Relaxed structures: GaAs0.9375Sb0.0625/Ge0.875Sn0.125 on GaAs(110)

Each layer is strained to the substrate's lattice, and an alloy is one quasirandom cell.

A superlattice of the two layers (As30Ga32Ge56Sb2Sn8), relaxed in r2SCAN:
128
Lattice="7.9917 0 0 0 11.302 0 0 0 32.5974" pbc="T T T"
Ga 0.008 -0.001 0.991
Ga 3.997 0.025 1.018
As 2.023 4.115 1.049
Ga 3.99 5.57 0.96
As 5.974 4.133 1.054
Ga 0.011 5.48 1.086
As 2.019 9.867 1.06
As 5.987 9.935 1.155
Ga 5.994 8.28 2.947
As 0.037 1.359 3.043
As 0.028 6.928 3.049
As 3.972 6.928 3.005
Ga 2.003 8.389 3.034
As 3.966 1.351 3.079
Ga 5.988 2.709 3.061
Ga 2.01 2.771 3.073
Sb 5.999 9.78 5.05
As 1.998 4.172 5.076
As 5.997 4.154 5.051
Ga 4.001 5.573 5.06
Ga 7.99 5.576 5.091
As 1.996 9.789 5.059
Ga 0.089 11.288 5.06
Ga 3.911 11.273 5.08
As 0.017 1.346 7.089
As 3.982 1.345 7.097
Ga 5.994 2.744 7.064
Ga 2 2.765 7.086
As 0.014 6.953 7.115
As 3.984 6.951 7.095
Ga 1.998 8.389 7.078
Ga 5.995 8.321 7.168
As 5.994 4.145 9.08
As 2 4.151 9.081
Ga 0.013 5.543 9.102
Ga 3.985 5.546 9.094
As 1.999 9.802 9.078
As 5.994 9.805 9.09
Ga 0.005 11.22 9.092
Ga 3.993 11.22 9.096
Ga 5.994 8.329 11.018
As 0.015 1.351 11.092
As 3.982 1.351 11.092
Ga 5.993 2.745 11.092
Ga 1.999 2.764 11.07
As 0.014 6.957 11.093
As 3.983 6.955 11.095
Ga 1.998 8.396 11.082
As 1.999 4.148 13.086
As 5.993 4.144 13.104
Ga 0 5.554 13.107
Ga 3.995 5.558 13.122
As 1.997 9.804 13.09
Sb 5.992 9.803 13.128
Ga 0.089 11.298 13.127
Ga 3.905 11.298 13.123
As 0.026 1.403 15.142
As 3.967 1.402 15.134
As 0.021 6.989 15.109
As 3.972 6.99 15.14
Ga 1.995 8.464 15.145
Ga 5.992 2.798 15.161
Ga 1.998 2.861 15.169
Ga 5.995 8.347 15.255
Ge 1.993 4.296 17.119
Ge 5.993 4.266 17.11
Ge 1.991 9.911 17.102
Ge 5.995 9.891 17.108
Ge 7.974 0.012 17.18
Ge 4.003 5.67 17.212
Ge 7.979 5.679 17.17
Ge 4.008 11.297 17.157
Ge 2.003 2.819 19.037
Ge 4.022 1.496 19.099
Ge 7.957 1.505 19.143
Ge 7.946 7.164 19.118
Ge 1.996 8.502 19.1
Ge 5.978 2.947 19.161
Ge 4.031 7.159 19.179
Ge 5.986 8.636 19.179
Ge 7.917 5.706 21.073
Ge 5.973 10.105 21.136
Ge 4.048 0.244 21.193
Ge 7.932 0.208 21.227
Sn 2.013 4.228 21.191
Ge 5.965 4.293 21.231
Ge 4.051 5.795 21.231
Sn 2.013 9.976 21.236
Ge 4.022 1.501 23.323
Ge 7.96 1.495 23.333
Ge 5.993 2.951 23.326
Sn 0.053 7.037 23.28
Ge 3.962 7.067 23.331
Sn 5.925 8.694 23.294
Ge 1.992 2.858 23.4
Ge 2.088 8.564 23.403
Ge 4.002 0.117 25.378
Ge 7.991 0.1 25.374
Ge 2.012 4.279 25.398
Ge 5.977 4.286 25.386
Ge 7.983 5.636 25.441
Ge 4.004 5.707 25.373
Ge 2.015 9.981 25.386
Ge 5.986 10.053 25.462
Ge 2.013 2.846 27.343
Ge 1.999 8.501 27.344
Ge 4.004 1.51 27.374
Ge 7.981 1.52 27.379
Ge 5.973 2.925 27.414
Ge 4.023 7.142 27.381
Ge 7.961 7.142 27.364
Ge 5.989 8.602 27.403
Ge 4.052 0.227 29.435
Ge 7.933 0.204 29.445
Ge 7.911 5.749 29.359
Ge 5.979 10.092 29.359
Sn 2.009 4.277 29.479
Ge 5.97 4.316 29.466
Ge 4.06 5.826 29.462
Sn 2.011 9.968 29.493
Ge 5.996 2.89 31.522
Sn 5.931 8.663 31.511
Ge 4.04 1.421 31.587
Ge 7.949 1.417 31.582
Ge 1.997 2.76 31.604
Sn 0.037 6.981 31.616
Ge 3.978 7.02 31.598
Ge 2.084 8.497 31.631
